Relaxed structures: Cmcm ZrSi2(001) on Pnnm PtO2(010)

3 cells of ZrSi2(001) on 6 of PtO2(010), with [3-10] along [001]; the film is strained by +4.7% and −0.5% in the plane and −0.9% along its normal. The learned potential PET-MAD placed the film on the substrate, for up to three pairs of terminations. DFT then relaxed up to 6 Å on each side of the interface, with the rest of the substrate held and the rest of the film rigid, and the same atoms of each slab alone.

The interface (120 O, 60 Pt, 42 Si and 21 Zr atoms), relaxed in r2SCAN+rVV10:
243
Lattice="-9.463 0 0 -3.1543 -9.0028 0 0 0 48" pbc="T T F"
O -9.465 -6.339 6.637
O -6.31 -6.339 6.637
O -3.156 -6.339 6.637
O -9.465 -1.837 6.637
O -6.31 -1.837 6.637
O -3.156 -1.837 6.637
Pt -11.043 -6.788 7.726
Pt -7.888 -6.788 7.726
Pt -4.734 -6.788 7.726
Pt -7.888 -2.287 7.726
Pt -4.734 -2.287 7.726
Pt -1.58 -2.287 7.726
O -9.466 -7.391 8.809
O -6.311 -7.391 8.809
O -3.157 -7.391 8.809
O -11.042 -5.089 8.774
O -7.888 -5.089 8.774
O -4.733 -5.089 8.774
O -9.466 -2.89 8.809
O -6.311 -2.89 8.809
O -3.157 -2.89 8.809
O -7.888 -0.588 8.774
O -4.733 -0.588 8.774
O -1.579 -0.588 8.774
Pt -9.465 -9 9.94
Pt -6.311 -9 9.94
Pt -3.156 -9 9.94
Pt -9.465 -4.499 9.94
Pt -6.311 -4.499 9.94
Pt -3.156 -4.499 9.94
O -11.042 -8.371 11.023
O -7.887 -8.371 11.023
O -4.733 -8.371 11.023
O -7.887 -3.869 11.023
O -4.733 -3.869 11.023
O -1.579 -3.869 11.023
O -9.463 -6.112 11.109
O -6.309 -6.112 11.109
O -3.155 -6.112 11.109
O -9.463 -1.61 11.109
O -6.309 -1.61 11.109
O -3.155 -1.61 11.109
Pt -11.04 -6.752 12.185
Pt -7.886 -6.752 12.185
Pt -4.731 -6.752 12.185
Pt -7.886 -2.251 12.185
Pt -4.731 -2.251 12.185
Pt -1.577 -2.251 12.185
O -9.463 -7.381 13.27
O -6.309 -7.381 13.27
O -3.154 -7.381 13.27
O -9.463 -2.88 13.27
O -6.309 -2.88 13.27
O -3.154 -2.88 13.27
O -11.04 -5.131 13.363
O -7.886 -5.131 13.363
O -4.731 -5.131 13.363
O -7.886 -0.629 13.363
O -4.731 -0.629 13.363
O -1.577 -0.629 13.363
Pt -9.463 -4.501 14.448
Pt -6.309 -4.501 14.448
Pt -3.154 -4.501 14.448
Pt -6.309 0 14.448
Pt -3.154 0 14.448
Pt 0 0 14.448
O -11.04 -8.374 15.533
O -7.886 -8.374 15.533
O -4.731 -8.374 15.533
O -7.886 -3.872 15.533
O -4.731 -3.872 15.533
O -1.577 -3.872 15.533
O -9.463 -6.123 15.626
O -6.309 -6.123 15.626
O -3.154 -6.123 15.626
O -9.463 -1.621 15.626
O -6.309 -1.621 15.626
O -3.154 -1.621 15.626
Pt -11.04 -6.752 16.71
Pt -7.886 -6.752 16.71
Pt -4.731 -6.752 16.71
Pt -7.886 -2.251 16.71
Pt -4.731 -2.251 16.71
Pt -1.577 -2.251 16.71
O -9.463 -7.381 17.795
O -6.309 -7.381 17.795
O -3.154 -7.381 17.795
O -9.463 -2.88 17.795
O -6.309 -2.88 17.795
O -3.154 -2.88 17.795
O -11.04 -5.131 17.888
O -7.886 -5.131 17.888
O -4.731 -5.131 17.888
O -7.886 -0.629 17.888
O -4.731 -0.629 17.888
O -1.577 -0.629 17.888
Pt -9.463 -4.501 18.973
Pt -6.309 -4.501 18.973
Pt -3.154 -4.501 18.973
Pt -6.309 0 18.973
Pt -3.154 0 18.973
Pt 0 0 18.973
O -11.04 -8.374 20.057
O -7.886 -8.374 20.057
O -4.731 -8.374 20.057
O -7.886 -3.872 20.057
O -4.731 -3.872 20.057
O -1.577 -3.872 20.057
O -9.463 -6.123 20.151
O -6.309 -6.123 20.151
O -3.154 -6.123 20.151
O -9.463 -1.621 20.151
O -6.309 -1.621 20.151
O -3.154 -1.621 20.151
Pt -11.04 -6.752 21.235
Pt -7.886 -6.752 21.235
Pt -4.731 -6.752 21.235
Pt -7.886 -2.251 21.235
Pt -4.731 -2.251 21.235
Pt -1.577 -2.251 21.235
O -9.463 -7.381 22.32
O -6.309 -7.381 22.32
O -3.154 -7.381 22.32
O -9.463 -2.88 22.32
O -6.309 -2.88 22.32
O -3.154 -2.88 22.32
O -11.04 -5.131 22.413
O -7.886 -5.131 22.413
O -4.731 -5.131 22.413
O -7.886 -0.629 22.413
O -4.731 -0.629 22.413
O -1.577 -0.629 22.413
Pt -12.608 -9.001 23.489
Pt -9.465 -9 23.49
Pt -9.468 -4.48 23.489
Pt -6.315 -4.5 23.486
Pt -3.15 -4.508 23.501
Pt -3.157 -0.007 23.481
O -4.72 -8.39 24.519
O -7.9 -3.793 24.517
O -11.034 -8.354 24.601
O -7.898 -8.387 24.57
O -6.341 -6.148 24.634
O -4.725 -3.923 24.585
O -1.573 -3.83 24.575
O -6.297 -1.628 24.622
O -9.492 -6.059 24.713
O -3.157 -6.137 24.697
O -9.462 -1.555 24.712
O -3.144 -1.604 24.671
Pt -4.746 -6.845 25.713
Pt -7.913 -6.747 25.697
Pt -4.73 -2.269 25.696
Pt -11.08 -6.72 25.802
Pt -7.844 -2.194 25.759
Pt -1.588 -2.184 25.794
O -6.361 -7.619 26.645
O -6.263 -2.997 26.664
O -3.141 -7.564 26.76
O -7.883 -5.117 26.809
O -3.199 -2.972 26.814
O -9.452 -2.744 26.803
O -9.469 -7.343 26.947
O -4.804 -0.754 26.912
O -11.122 -5.18 27.14
O -7.546 -0.849 27.216
O -1.592 -0.771 27.217
O -4.897 -5.791 27.413
Pt -9.399 -4.458 27.928
Pt -6.37 -4.641 28.062
Pt -3.255 -0.922 28.298
Pt -8.972 -0.113 28.284
Pt -3.185 -4.79 28.403
Si -9.332 -6.695 28.508
Zr -5.94 -7.332 28.579
O -7.834 -3.453 28.702
Pt -5.88 -0.947 28.668
O -7.904 -7.178 29.097
O -4.893 -4.018 29.311
O -10.667 -7.123 29.366
O -10.333 -3.176 29.392
O -3.912 -7.827 29.485
Si -2.731 -6.577 29.831
Si -7.678 -1.158 30.232
Zr -1.033 -1.11 30.162
Si -2.099 -3.983 30.268
Si -4.167 -1.422 30.279
Si -5.775 -4.628 30.642
Zr -8.505 -3.928 30.573
Si -2.961 -0.01 31.968
Zr -8.979 -8.916 32.146
Si -8.17 -6.155 32.051
Si -11.765 -8.733 32.16
Si -6.598 -2.725 32.187
Zr -11.076 -5.872 32.253
Si -4.397 -5.657 32.264
Si -10.261 -2.973 32.263
Zr -3.692 -2.936 32.337
Si -3.419 -7.202 33.958
Zr -6.306 -6.998 33.977
Si -9.239 -6.853 34.008
Si -5.535 -4.218 33.99
Zr -8.381 -4.003 34.007
Si -7.617 -1.152 33.953
Zr -1.049 -0.933 33.967
Si -3.995 -0.833 33.978
Si -1.921 -3.892 34.068
Si -5.932 -8.975 35.834
Zr -8.971 -8.899 35.833
Si -11.823 -8.681 35.832
Si -8.035 -5.974 35.834
Zr -11.074 -5.899 35.833
Si -4.463 -5.68 35.832
Si -10.138 -2.973 35.834
Zr -3.714 -2.898 35.833
Si -6.566 -2.679 35.832
Si -3.394 -7.171 37.61
Zr -6.248 -6.953 37.626
Si -5.497 -4.17 37.61
Zr -8.351 -3.952 37.626
Si -7.6 -1.169 37.61
Zr -0.991 -0.951 37.626
Si -9.342 -6.916 37.654
Si -1.982 -3.915 37.654
Si -4.085 -0.914 37.654
Si -8.084 -6.007 39.424
Si -10.187 -3.006 39.424
Si -2.827 -0.005 39.424
Si -11.815 -8.675 39.485
Si -4.454 -5.673 39.485
Si -6.557 -2.673 39.485
Zr -8.946 -8.879 39.566
Zr -11.048 -5.878 39.566
Zr -3.688 -2.877 39.566
Si -3.497 -7.242 41.123
Zr -6.274 -6.966 41.145
Si -5.6 -4.241 41.123
Zr -8.377 -3.965 41.145
Si -7.702 -1.24 41.123
Zr -1.017 -0.964 41.145
Si -9.039 -6.686 41.448
Si -1.679 -3.685 41.448
Si -3.782 -0.684 41.448

The strained slab of Cmcm ZrSi2(001) alone (42 Si and 21 Zr atoms), relaxed in r2SCAN+rVV10:
63
Lattice="-9.463 0 0 -3.1543 -9.0028 0 0 0 25.6" pbc="T T F"
Si -8.999 -6.631 7.209
Si -1.639 -3.63 7.209
Si -3.742 -0.629 7.208
Si -3.436 -7.176 7.456
Zr -6.247 -6.926 7.456
Si -5.539 -4.175 7.456
Zr -8.35 -3.925 7.456
Si -7.642 -1.174 7.456
Zr -0.99 -0.924 7.456
Zr -8.889 -8.809 9.059
Si -11.781 -8.626 9.112
Zr -10.992 -5.808 9.059
Si -4.421 -5.624 9.112
Zr -3.632 -2.807 9.059
Si -6.524 -2.623 9.113
Si -5.893 -8.919 9.2
Si -7.996 -5.918 9.2
Si -10.099 -2.917 9.2
Si -3.352 -7.112 10.968
Zr -6.221 -6.906 11.006
Si -9.259 -6.826 10.966
Si -5.455 -4.111 10.968
Zr -8.324 -3.905 11.006
Si -1.899 -3.825 10.966
Si -7.558 -1.11 10.968
Zr -0.964 -0.904 11.006
Si -4.001 -0.824 10.966
Si -5.893 -8.917 12.803
Zr -8.933 -8.842 12.802
Si -11.785 -8.623 12.801
Si -7.996 -5.916 12.803
Zr -11.035 -5.841 12.802
Si -4.425 -5.622 12.801
Si -10.099 -2.915 12.803
Zr -3.675 -2.84 12.802
Si -6.528 -2.621 12.801
Si -3.356 -7.114 14.579
Si -9.303 -6.858 14.624
Zr -6.21 -6.895 14.595
Si -5.459 -4.113 14.579
Zr -8.313 -3.894 14.595
Si -1.943 -3.857 14.624
Si -7.562 -1.112 14.579
Si -4.046 -0.856 14.624
Zr -0.953 -0.893 14.595
Si -5.942 -8.95 16.393
Si -8.045 -5.949 16.393
Si -10.148 -2.948 16.393
Zr -8.907 -8.822 16.535
Si -11.776 -8.617 16.454
Zr -11.01 -5.821 16.535
Si -4.416 -5.616 16.454
Zr -3.65 -2.82 16.535
Si -6.519 -2.615 16.454
Si -3.458 -7.184 18.092
Zr -6.236 -6.908 18.114
Si -5.561 -4.183 18.092
Zr -8.338 -3.907 18.114
Si -7.664 -1.182 18.092
Zr -0.978 -0.906 18.114
Si -9 -6.628 18.417
Si -1.64 -3.627 18.417
Si -3.743 -0.626 18.417
